Relaxed structures from a DFT study of interstitial H in amorphous In-Ga-Zn oxide (In:Ga:Zn = 3:1:2)

They can include metastable forms and reference structures, such as a clean host or a free molecule. Learned potentials proposed many of the starting structures, and made any amorphous part.

A periodic cell (Ga12HIn36O96Zn24, charge +1), relaxed in r2SCAN:
169
Lattice="12.8724 0 0 0 12.8724 0 0 0 12.8724" pbc="T T T"
O 8.308 9.349 0.021
O 0.637 3 0.124
O 4.604 2.101 0.276
Zn 8.129 11.341 0.334
In 2.49 11.958 0.33
O 8.865 5.142 0.371
In 1.789 7.514 0.467
O 3.888 10.534 0.558
In 11.617 11.778 0.567
Zn 2.394 2.073 0.654
Ga 11.861 2.383 0.909
In 5.828 0.69 1.116
O 11.982 5.133 1.138
Zn 8.482 2.412 1.186
O 7.387 7.175 1.343
Ga 11.924 8.545 1.433
In 4.721 3.953 1.484
Ga 0.893 4.489 1.513
Ga 5.09 7.407 1.474
O 12.114 0.627 1.568
O 10.35 7.569 1.589
O 2.644 3.701 1.83
Zn 10.242 4.96 1.767
Ga 7.484 5.419 1.842
O 3.279 7.238 1.819
O 7.075 3.654 1.922
O 2.305 0.512 1.985
O 10.215 2.904 2.003
In 7.592 9.125 2.044
O 7.297 11.126 2.011
O 11.566 10.245 2.119
O 0.744 8.354 2.188
O 7.53 1.102 2.286
Zn 4.594 10.551 2.301
O 5.549 5.762 2.36
O 12.803 2.92 2.647
O 5.583 8.828 2.595
O 5.058 12.438 2.733
O 4.93 2.441 3.115
O 1.144 5.488 3.199
O 8.923 5.493 3.206
In 0.54 0.83 3.323
In 2.262 7.948 3.527
In 3.658 0.865 3.626
Ga 11.167 2.898 3.584
In 7.158 12.376 3.63
In 9.807 7.372 3.664
O 3.369 9.839 3.69
In 6.929 2.659 3.762
O 8.683 9.059 3.815
H 4.443 3.576 4.016
Zn 2.184 3.967 4.073
In 12.394 9.989 4.114
O 0.81 11.74 4.103
Zn 5.447 5.892 4.323
O 11.686 7.782 4.335
O 2.069 1.968 4.583
O 4.094 4.335 4.577
O 11.607 1.422 4.655
In 5.082 8.943 4.716
O 8.946 11.887 4.676
O 8.911 2.664 4.769
O 11.193 4.312 4.834
In 12.749 5.941 4.781
O 3.741 7.141 4.809
O 6.432 10.689 4.878
O 6.752 4.384 5.106
O 6.422 7.402 5.101
O 1.122 8.947 5.144
Ga 8.244 10.261 5.111
O 6.742 0.955 5.154
Zn 10.627 12.656 5.192
In 8.866 4.732 5.312
In 2.357 10.819 5.285
O 3.596 12.632 5.482
O 9.312 6.76 5.748
O 1.705 5.114 5.819
O 11.531 11.053 5.832
Ga 8.165 1.562 6.141
Zn 5.226 3.857 6.21
Zn 5.244 11.709 6.164
Ga 3.106 6.217 6.267
O 4.163 10.025 6.334
In 10.988 2.68 6.42
O 9.814 0.92 6.696
In 2.702 1.385 6.675
In 7.621 7.515 6.744
O 12.645 6.544 6.821
O 8.458 9.625 6.833
Zn 10.809 7.123 6.912
O 4.621 2.262 6.964
Zn 10.263 10.34 7.221
O 0.53 0.846 7.305
O 9.448 3.985 7.256
O 4.434 5.358 7.268
In 0.663 8.519 7.271
O 1.5 10.624 7.279
O 2.617 7.533 7.509
Zn 0.883 5.051 7.643
O 12.318 3.647 7.705
Zn 4.26 8.765 7.746
O 11.404 8.868 7.676
O 7.482 2.149 7.779
In 12.716 11.811 7.795
O 6.223 11.995 7.794
O 2.149 3.045 7.911
O 6.182 8.379 8.04
O 7.373 5.78 8.055
In 5.663 1.107 8.307
Ga 0.548 2.298 8.432
O 3.375 0.331 8.549
Ga 7.64 3.896 8.524
O 10.764 11.776 8.485
Zn 9.628 0.655 8.608
Zn 5.646 6.443 8.611
In 7.17 10.325 8.617
O 10.193 6.521 8.682
In 3.709 4.221 8.965
In 10.74 4.428 9.046
In 2.825 11.226 9
O 10.615 2.2 9.25
O 5.893 3.745 9.38
O 1.813 5.287 9.383
O 3.508 9.276 9.424
O 0.479 8.208 9.474
In 2.435 7.311 9.746
In 10.932 8.267 9.704
O 8.861 9.639 9.714
O 0.858 11.425 9.743
Zn 8.557 6.33 9.76
O 8.49 12.644 9.872
O 8.781 4.326 9.991
O 4.347 6.301 9.98
O 0.421 2.083 10.236
Zn 3.344 1.119 10.439
O 5.464 1.082 10.383
O 6.098 10.242 10.508
In 10.1 11.394 10.55
O 12.146 4.656 10.601
O 3.3 3.129 10.716
Ga 11.462 1.84 10.821
O 11.363 9.838 10.962
O 3.621 11.573 10.974
Zn 5.513 12.063 11.003
In 1.278 3.946 11.117
O 7.437 7.107 11.061
In 0.536 9.666 11.111
Zn 0.698 12.861 11.054
O 11.667 0.061 11.213
Zn 7.499 9.081 11.152
Zn 7.877 0.777 11.3
O 10.339 6.936 11.29
In 5.568 3.031 11.395
Zn 5.614 6.382 11.531
In 4.232 9.539 11.532
O 2.323 8.513 11.604
Zn 9.057 3.787 11.835
O 2.209 0.767 11.999
In 12.035 6.046 12.139
O 7.665 2.407 12.204
O 10.699 2.635 12.283
O 5.474 4.756 12.539
O 6.712 12.502 12.454
O 1.331 5.568 12.639
O 5.12 7.941 12.578
O 12.655 8.055 12.638
O 9.755 11.947 12.588
O 0.633 11.168 12.652
In 8.943 7.28 12.762

A periodic cell (Ga12HIn36O96Zn24, charge +1), relaxed in HSE06:
169
Lattice="12.8724 0 0 0 12.8724 0 0 0 12.8724" pbc="T T T"
O 8.28 9.336 0.024
O 0.621 2.987 0.118
O 4.637 2.088 0.281
Zn 8.147 11.338 0.326
In 2.484 11.96 0.33
O 8.858 5.15 0.375
In 1.79 7.476 0.456
Zn 2.389 2.065 0.648
O 3.877 10.547 0.557
In 11.639 11.74 0.623
Ga 11.855 2.356 0.908
In 5.851 0.678 1.107
O 11.98 5.123 1.143
Zn 8.469 2.432 1.198
O 7.391 7.182 1.351
In 4.723 3.947 1.481
Ga 0.887 4.457 1.514
Ga 5.083 7.413 1.474
Ga 11.941 8.506 1.46
O 12.112 0.604 1.58
O 10.351 7.567 1.592
O 2.655 3.695 1.783
Zn 10.233 4.95 1.765
O 3.277 7.266 1.816
O 7.075 3.67 1.944
Ga 7.486 5.431 1.851
O 2.307 0.5 1.989
O 10.222 2.898 2.006
In 7.576 9.135 2.037
O 7.314 11.137 2.011
O 0.755 8.256 2.179
O 11.62 10.209 2.156
O 7.521 1.115 2.289
Zn 4.601 10.573 2.294
O 5.543 5.767 2.351
O 12.806 2.878 2.634
O 5.577 8.838 2.59
O 5.071 12.461 2.725
O 4.919 2.465 3.135
O 1.117 5.403 3.205
O 8.924 5.509 3.213
In 0.547 0.823 3.328
In 2.288 8.016 3.512
In 3.665 0.874 3.618
Ga 11.185 2.895 3.577
In 7.183 12.386 3.626
In 9.802 7.378 3.661
O 3.375 9.872 3.695
In 6.915 2.664 3.77
O 8.655 9.04 3.805
H 4.434 3.592 4.021
Zn 2.175 3.954 4.105
O 0.803 11.751 4.123
In 12.377 10.012 4.157
Zn 5.44 5.895 4.316
O 11.68 7.768 4.32
O 2.075 1.953 4.583
O 4.085 4.347 4.582
O 8.961 11.863 4.644
O 11.601 1.433 4.668
In 5.084 8.959 4.71
O 8.895 2.693 4.771
O 11.204 4.314 4.81
In 12.751 5.943 4.758
O 3.72 7.169 4.806
O 6.437 10.698 4.866
O 6.777 0.959 5.145
O 6.739 4.383 5.114
O 6.391 7.411 5.117
O 1.116 8.973 5.128
Ga 8.244 10.255 5.097
Zn 10.608 12.665 5.219
In 8.847 4.744 5.308
In 2.355 10.836 5.292
O 3.592 12.634 5.467
O 1.705 5.129 5.824
O 9.293 6.763 5.751
O 11.515 11.052 5.843
Ga 8.158 1.617 6.156
Zn 5.195 3.852 6.219
Zn 5.248 11.712 6.152
Ga 3.104 6.228 6.259
O 4.163 10.031 6.317
In 10.979 2.712 6.393
O 9.8 0.956 6.697
In 2.713 1.37 6.68
In 7.605 7.527 6.734
O 12.648 6.552 6.789
O 8.453 9.618 6.816
O 4.638 2.21 6.923
Zn 10.804 7.105 6.906
O 9.472 4 7.233
O 0.576 0.821 7.333
O 4.416 5.358 7.275
In 0.666 8.515 7.25
Zn 10.261 10.315 7.258
O 1.496 10.617 7.284
O 2.608 7.538 7.505
Zn 0.872 5.056 7.633
O 12.327 3.627 7.693
Zn 4.241 8.789 7.743
O 11.421 8.846 7.67
O 7.445 2.205 7.773
In 12.73 11.804 7.809
O 6.215 11.996 7.798
O 2.177 3.034 7.915
O 6.168 8.386 8.025
O 7.38 5.8 8.063
In 5.659 1.103 8.302
Ga 0.569 2.298 8.425
O 10.787 11.774 8.48
O 3.383 0.316 8.559
Zn 9.682 0.653 8.609
Ga 7.606 3.925 8.551
Zn 5.64 6.451 8.602
In 7.138 10.322 8.614
O 10.237 6.499 8.694
In 3.69 4.255 8.994
In 10.742 4.403 9.041
In 2.817 11.23 9.024
O 10.621 2.22 9.261
O 5.867 3.776 9.402
O 1.804 5.297 9.383
O 3.487 9.283 9.425
O 0.485 8.194 9.471
In 2.437 7.317 9.738
In 11.067 8.184 9.697
O 8.812 9.704 9.703
Zn 8.591 6.339 9.772
O 0.865 11.409 9.756
O 8.548 12.685 9.895
O 8.783 4.331 9.982
O 4.34 6.316 9.975
O 0.421 2.098 10.228
Zn 3.34 1.134 10.436
O 5.481 1.09 10.373
O 6.069 10.23 10.509
In 10.108 11.373 10.547
O 12.139 4.672 10.6
O 3.283 3.138 10.721
Ga 11.468 1.843 10.821
O 11.386 9.812 10.879
O 3.623 11.564 10.983
Zn 5.512 12.058 11.006
In 1.256 3.947 11.117
O 7.447 7.109 11.062
Zn 7.503 9.087 11.136
In 0.539 9.66 11.127
Zn 0.678 12.847 11.068
O 11.655 0.067 11.192
Zn 7.847 0.811 11.274
O 10.346 6.94 11.304
In 5.554 3.036 11.402
Zn 5.616 6.385 11.536
In 4.219 9.538 11.541
O 2.313 8.502 11.606
Zn 9.056 3.791 11.832
O 2.207 0.752 11.996
O 7.657 2.429 12.205
In 12.024 6.032 12.161
O 10.701 2.627 12.285
O 6.733 12.505 12.445
O 5.448 4.752 12.536
O 1.315 5.552 12.635
O 5.103 7.94 12.579
O 12.652 8.045 12.643
O 9.823 11.825 12.605
O 0.631 11.161 12.661
In 8.94 7.288 12.767

A periodic cell (Ga12In36O96Zn24), relaxed in r2SCAN:
168
Lattice="12.8724 0 0 0 12.8724 0 0 0 12.8724" pbc="T T T"
O 8.322 9.369 0.008
O 0.684 3.005 0.127
O 4.576 2.131 0.244
Zn 8.119 11.372 0.33
In 2.498 11.951 0.316
O 8.886 5.152 0.353
In 1.81 7.529 0.442
O 3.867 10.498 0.529
In 11.627 11.806 0.532
Zn 2.434 2.074 0.64
Ga 11.891 2.405 0.903
O 11.992 5.105 1.123
In 5.816 0.788 1.175
Zn 8.495 2.421 1.196
O 7.432 7.191 1.335
Ga 11.944 8.572 1.409
O 12.138 0.641 1.549
In 4.738 3.964 1.53
Ga 0.917 4.509 1.523
Ga 5.095 7.43 1.462
O 10.381 7.581 1.565
Zn 10.252 4.958 1.758
Ga 7.504 5.432 1.82
O 3.291 7.257 1.801
O 2.661 3.706 1.867
O 7.097 3.67 1.927
O 2.333 0.511 1.967
O 10.23 2.905 1.99
In 7.622 9.132 2.041
O 7.389 11.131 2.04
O 0.769 8.403 2.143
O 11.571 10.268 2.097
O 7.568 1.112 2.3
O 5.577 5.791 2.339
Zn 4.593 10.562 2.264
O 12.806 2.929 2.642
O 5.603 8.855 2.567
O 5.083 12.417 2.726
O 4.983 2.356 2.995
O 1.186 5.534 3.164
O 8.946 5.499 3.189
In 0.569 0.855 3.309
In 2.253 7.975 3.507
In 3.688 0.866 3.623
Ga 11.163 2.886 3.579
In 9.837 7.369 3.647
In 7.175 12.386 3.634
O 3.367 9.883 3.653
In 6.904 2.676 3.772
O 8.722 9.062 3.811
Zn 2.375 3.973 3.998
In 12.385 10.018 4.098
O 0.804 11.77 4.097
Zn 5.495 5.896 4.304
O 11.718 7.761 4.305
O 11.626 1.42 4.649
O 2.112 1.971 4.565
O 8.936 2.658 4.745
In 5.077 8.97 4.69
O 8.954 11.892 4.699
O 11.201 4.306 4.822
O 4.039 4.659 4.771
In 12.779 5.9 4.763
O 3.701 7.3 4.835
O 6.446 10.691 4.879
O 6.786 4.376 5.104
O 6.435 7.422 5.058
O 1.106 8.989 5.109
Ga 8.256 10.256 5.106
O 6.759 0.963 5.156
Zn 10.638 12.662 5.195
In 8.894 4.723 5.298
In 2.361 10.832 5.262
O 3.61 12.628 5.471
O 9.316 6.757 5.731
O 1.632 5.047 5.802
O 11.527 11.054 5.829
Ga 8.19 1.578 6.128
Zn 5.178 3.817 6.117
Ga 3.21 5.998 6.068
Zn 5.251 11.71 6.166
O 4.16 10.043 6.331
In 11.026 2.683 6.418
O 9.837 0.933 6.695
In 2.722 1.377 6.661
In 7.611 7.501 6.718
O 12.636 6.545 6.801
O 8.46 9.605 6.824
O 4.656 2.217 6.921
Zn 10.812 7.134 6.884
O 9.479 3.984 7.244
In 0.709 8.478 7.216
Zn 10.258 10.331 7.232
O 0.535 0.842 7.302
O 4.482 5.328 7.32
O 1.508 10.613 7.259
O 2.616 7.398 7.444
Zn 0.908 5.091 7.633
Zn 4.187 8.658 7.635
O 11.432 8.871 7.65
O 12.349 3.651 7.709
O 7.512 2.155 7.776
In 12.724 11.794 7.779
O 6.241 11.997 7.787
O 2.192 3.017 7.918
O 6.15 8.366 7.993
O 7.397 5.789 8.066
In 5.693 1.113 8.307
Ga 0.578 2.301 8.425
O 3.39 0.318 8.537
Ga 7.648 3.902 8.525
O 10.768 11.78 8.476
Zn 9.63 0.669 8.605
Zn 5.643 6.439 8.597
In 7.123 10.288 8.593
O 10.223 6.516 8.667
In 3.725 4.225 8.967
In 10.762 4.424 9.039
In 2.854 11.202 8.958
O 10.634 2.201 9.25
O 5.92 3.724 9.392
O 1.814 5.268 9.39
O 0.489 8.194 9.448
O 3.524 9.246 9.356
Zn 8.585 6.342 9.748
In 2.456 7.293 9.69
In 11.03 8.228 9.674
O 8.832 9.667 9.692
O 0.883 11.417 9.72
O 8.507 12.683 9.889
O 8.804 4.331 9.985
O 4.365 6.296 9.999
O 0.436 2.08 10.231
Zn 3.356 1.118 10.414
O 5.475 1.077 10.382
O 6.097 10.249 10.513
In 10.082 11.374 10.527
O 12.159 4.659 10.604
O 3.313 3.128 10.71
Ga 11.479 1.827 10.816
O 11.379 9.833 10.913
O 3.625 11.545 10.946
Zn 5.505 12.068 11.04
Zn 0.721 12.856 11.025
In 1.291 3.946 11.116
O 7.461 7.116 11.052
Zn 7.512 9.094 11.145
In 0.556 9.67 11.085
O 11.69 0.049 11.215
Zn 7.86 0.78 11.322
O 10.365 6.94 11.273
In 5.568 3.043 11.4
Zn 5.639 6.377 11.534
In 4.237 9.52 11.491
O 2.334 8.5 11.56
Zn 9.075 3.784 11.827
O 2.228 0.755 11.977
In 12.05 6.046 12.142
O 7.675 2.421 12.216
O 10.73 2.638 12.275
O 6.679 12.541 12.504
O 5.488 4.763 12.56
O 1.347 5.573 12.647
O 5.144 7.948 12.564
O 12.669 8.061 12.612
O 0.641 11.158 12.637
O 9.755 11.941 12.563
In 8.97 7.299 12.743

A periodic cell (Ga12HIn36O96Zn24, net moment 1 μB), relaxed in r2SCAN:
169
Lattice="12.8724 0 0 0 12.8724 0 0 0 12.8724" pbc="T T T"
O 8.285 9.346 0.041
O 0.631 3.028 0.154
O 8.86 5.086 0.222
O 4.609 2.208 0.27
In 1.658 7.576 0.435
Zn 8.053 11.305 0.417
In 2.431 11.933 0.401
In 11.524 11.862 0.448
O 3.86 10.526 0.54
Zn 2.317 2.063 0.663
Ga 11.834 2.405 0.922
O 11.878 5.091 1.132
Ga 7.107 5.276 1.066
In 5.774 0.762 1.182
Zn 8.459 2.404 1.19
O 7.428 7.056 1.302
Ga 4.894 7.467 1.397
Ga 11.843 8.666 1.365
O 12.141 0.633 1.492
In 4.622 3.871 1.645
Ga 0.793 4.488 1.595
O 10.319 7.648 1.566
Zn 10.105 4.887 1.76
O 3.124 7.368 1.785
O 10.192 2.84 1.924
O 2.566 3.658 1.937
O 7.062 3.684 1.94
O 2.297 0.527 2.004
In 7.543 9.001 2.04
O 11.452 10.357 2.035
O 5.323 5.787 2.145
O 7.232 11.018 2.079
O 0.639 8.521 2.176
O 7.543 1.073 2.269
Zn 4.637 10.564 2.265
O 5.528 8.765 2.57
O 12.692 2.928 2.671
O 5.052 12.427 2.753
O 4.998 2.332 3.067
O 1.145 5.558 3.178
In 0.496 0.867 3.311
O 9.217 5.415 3.357
In 2.147 8.024 3.514
In 3.655 0.863 3.648
Ga 10.955 2.801 3.642
O 3.346 9.905 3.649
In 9.852 7.336 3.656
In 7.183 12.375 3.651
In 6.973 2.663 3.758
O 8.548 8.89 3.845
O 0.798 11.763 4.05
Zn 2.366 3.983 4.071
H 6.878 5.282 4.085
Zn 5.325 6.038 4.114
In 12.354 10.037 4.053
O 11.7 7.788 4.375
O 9.14 2.65 4.497
O 8.988 11.721 4.537
O 11.626 1.299 4.597
O 2.114 1.987 4.622
O 3.664 7.238 4.733
In 5.009 8.989 4.702
O 4.151 4.622 4.76
In 12.75 5.845 4.792
O 6.398 10.684 4.903
O 11.362 4.161 4.962
O 1.091 9.026 5.119
Ga 8.2 10.181 5.078
O 6.917 0.979 5.153
O 6.283 7.389 5.157
Zn 10.515 12.644 5.186
In 9.142 4.673 5.341
In 2.325 10.865 5.255
O 3.602 12.635 5.494
O 7.139 3.721 5.668
O 1.69 5.036 5.803
O 9.314 6.752 5.796
O 11.512 11.065 5.806
Ga 8.205 1.928 6.131
Ga 3.232 6.026 6.096
Zn 5.251 3.828 6.156
Zn 5.22 11.696 6.191
O 4.099 10.038 6.344
In 11.311 2.456 6.505
O 9.773 0.984 6.631
In 2.799 1.428 6.67
In 7.602 7.465 6.717
O 12.674 6.571 6.798
O 8.424 9.596 6.818
Zn 10.838 7.162 6.883
O 4.726 2.196 6.971
O 9.56 3.831 7.234
In 0.694 8.522 7.21
Zn 10.232 10.331 7.175
O 1.45 10.682 7.245
O 0.191 1.009 7.277
O 4.483 5.311 7.332
O 2.627 7.413 7.423
Zn 0.927 5.134 7.644
Zn 4.201 8.67 7.663
O 11.416 8.896 7.66
In 12.647 11.856 7.745
O 12.426 3.706 7.79
O 6.127 11.954 7.857
O 7.627 2.075 7.962
O 2.236 3.011 7.951
O 6.144 8.348 8.007
O 7.406 5.77 8.091
In 5.775 1.105 8.35
O 10.689 11.798 8.418
O 3.182 0.356 8.541
Ga 0.629 2.331 8.495
Ga 7.649 3.892 8.539
Zn 9.439 0.775 8.555
Zn 5.648 6.427 8.589
In 7.107 10.27 8.6
O 10.249 6.5 8.661
In 2.795 11.219 8.95
In 3.737 4.237 9.025
In 10.775 4.397 8.999
O 10.667 2.157 9.22
O 5.922 3.739 9.439
O 1.818 5.291 9.408
O 0.471 8.223 9.432
O 3.478 9.253 9.354
In 2.431 7.317 9.697
In 10.993 8.245 9.67
O 8.816 9.639 9.689
O 0.815 11.437 9.701
Zn 8.62 6.327 9.769
O 8.45 12.684 9.888
O 8.826 4.32 9.965
O 4.355 6.298 9.994
O 0.468 2.048 10.284
O 5.348 1.085 10.381
Zn 3.302 1.158 10.429
In 10.041 11.382 10.434
O 6.082 10.242 10.526
O 12.138 4.646 10.618
Ga 11.493 1.774 10.783
O 3.297 3.182 10.788
O 11.317 9.855 10.941
O 3.608 11.558 10.909
O 7.47 7.128 11.045
Zn 5.508 12.087 11.017
In 0.508 9.701 11.06
Zn 0.729 12.829 11.058
In 1.266 3.982 11.159
Zn 7.503 9.099 11.156
O 11.668 12.867 11.226
O 10.337 6.95 11.257
In 5.673 2.988 11.424
Zn 5.651 6.425 11.457
In 4.187 9.562 11.481
Zn 8.132 0.605 11.569
O 2.278 8.529 11.566
Zn 9.153 3.682 11.753
O 2.227 0.737 12.033
O 7.714 2.359 12.2
O 10.733 2.57 12.233
In 11.985 6.02 12.162
O 5.077 7.947 12.519
O 9.571 12.074 12.496
O 6.634 12.516 12.527
O 5.813 4.808 12.576
O 12.578 8.081 12.598
O 0.597 11.164 12.634
O 1.275 5.592 12.689
In 8.984 7.297 12.759

A periodic cell (Ga12HIn36O96Zn24, net moment 1 μB), relaxed in HSE06:
169
Lattice="12.8724 0 0 0 12.8724 0 0 0 12.8724" pbc="T T T"
O 0.592 3.004 0.148
O 8.212 9.266 0.093
O 8.846 5.073 0.17
O 4.65 2.214 0.279
In 1.679 7.543 0.442
Zn 8.033 11.245 0.437
In 2.442 11.923 0.382
In 11.53 11.85 0.475
O 3.83 10.492 0.558
Zn 2.288 2.04 0.656
Ga 11.825 2.374 0.946
Ga 7.068 5.249 0.966
O 11.884 5.09 1.131
In 5.79 0.756 1.153
Zn 8.448 2.401 1.214
Ga 11.899 8.659 1.387
O 12.09 0.615 1.548
O 7.634 6.923 1.539
Ga 4.824 7.402 1.468
Ga 0.798 4.473 1.572
O 10.384 7.632 1.602
In 4.591 3.875 1.65
Zn 10.104 4.862 1.658
O 3.078 7.253 1.847
O 2.56 3.638 1.871
O 2.282 0.506 2
O 10.174 2.871 2.001
O 7.151 3.73 1.965
In 7.488 8.949 2.082
O 11.502 10.343 2.072
O 7.197 10.975 2.097
O 5.389 5.744 2.176
O 0.697 8.493 2.153
O 7.515 1.08 2.288
Zn 4.647 10.568 2.266
O 5.49 8.73 2.571
O 12.705 2.893 2.669
O 5.045 12.457 2.721
H 8.317 5.792 2.935
O 4.972 2.373 3.082
O 1.097 5.436 3.195
In 0.503 0.866 3.327
O 9.166 5.498 3.312
In 2.171 8.116 3.534
In 3.647 0.875 3.627
Ga 11.036 2.853 3.644
In 7.131 12.368 3.631
In 9.94 7.451 3.69
O 3.361 9.946 3.663
In 6.932 2.693 3.766
O 8.599 8.953 3.833
Zn 2.322 3.986 4.069
In 12.366 10.094 4.086
O 0.791 11.809 4.111
Zn 5.569 5.837 4.184
O 11.783 7.774 4.368
O 11.582 1.359 4.632
O 2.104 1.98 4.612
O 8.924 11.806 4.59
O 8.97 2.676 4.67
O 4.06 4.698 4.746
In 5.003 8.948 4.715
In 12.756 5.843 4.805
O 3.581 7.35 4.835
O 11.238 4.245 4.892
O 6.387 10.672 4.884
O 6.835 0.99 5.141
O 6.85 4.387 5.1
O 6.343 7.385 5.061
O 1.077 9.092 5.125
Ga 8.193 10.219 5.084
Zn 10.55 12.625 5.178
In 2.34 10.889 5.284
In 9.001 4.675 5.425
O 3.609 12.657 5.477
O 1.646 5.04 5.837
O 9.314 6.745 5.758
O 11.483 11.047 5.819
Ga 3.211 6.015 6.049
Ga 8.238 1.661 6.121
Zn 5.2 3.854 6.11
Zn 5.223 11.689 6.189
O 4.106 10.049 6.339
In 11.248 2.496 6.518
O 9.809 0.904 6.691
In 2.813 1.434 6.659
In 7.579 7.482 6.674
O 12.647 6.576 6.803
O 8.414 9.588 6.806
O 4.725 2.225 6.931
Zn 10.809 7.126 6.922
O 9.611 3.847 7.237
In 0.683 8.517 7.203
Zn 10.229 10.299 7.218
O 0.117 0.998 7.306
O 4.44 5.308 7.332
O 1.45 10.681 7.27
O 2.573 7.41 7.466
Zn 0.903 5.158 7.667
Zn 4.131 8.681 7.656
O 11.413 8.864 7.679
O 7.502 2.213 7.762
O 12.409 3.703 7.789
In 12.664 11.849 7.778
O 6.173 11.979 7.836
O 2.23 2.969 7.968
O 6.11 8.343 7.957
O 7.4 5.77 8.062
In 5.748 1.118 8.317
O 3.216 0.335 8.523
Ga 0.604 2.323 8.487
Zn 5.617 6.434 8.535
O 10.725 11.746 8.475
Zn 9.621 0.667 8.614
Ga 7.59 3.912 8.574
In 7.055 10.245 8.599
O 10.247 6.483 8.703
In 3.704 4.25 9.028
In 10.769 4.388 9.021
In 2.79 11.218 8.986
O 10.659 2.174 9.282
O 1.801 5.285 9.433
O 3.466 9.258 9.375
O 5.897 3.739 9.464
O 0.461 8.214 9.467
In 2.421 7.318 9.697
In 11.085 8.184 9.69
O 8.747 9.668 9.705
O 0.822 11.426 9.73
Zn 8.612 6.327 9.799
O 8.508 12.709 9.916
O 8.803 4.311 9.953
O 4.347 6.306 9.974
O 0.457 2.051 10.283
O 5.362 1.076 10.352
Zn 3.301 1.163 10.41
O 6.048 10.203 10.542
In 10.012 11.319 10.478
O 12.121 4.633 10.641
Ga 11.504 1.784 10.833
O 3.288 3.18 10.782
O 11.322 9.821 10.931
O 3.607 11.54 10.941
Zn 5.503 12.073 11.008
O 7.472 7.096 11.111
In 0.511 9.695 11.09
Zn 0.71 12.821 11.078
In 1.254 3.966 11.159
Zn 7.488 9.068 11.162
O 11.658 0.006 11.278
O 10.347 6.954 11.296
In 5.65 2.966 11.418
Zn 5.61 6.436 11.445
In 4.181 9.538 11.515
Zn 8.139 0.584 11.596
O 2.284 8.504 11.582
Zn 9.129 3.641 11.725
O 2.234 0.727 12.026
O 7.698 2.342 12.218
In 12 6.019 12.168
O 10.705 2.549 12.286
O 9.579 11.983 12.534
O 6.641 12.485 12.527
O 5.769 4.8 12.556
O 5.058 7.9 12.596
O 12.599 8.068 12.61
O 1.269 5.567 12.695
O 0.594 11.163 12.651
In 9.013 7.295 12.81
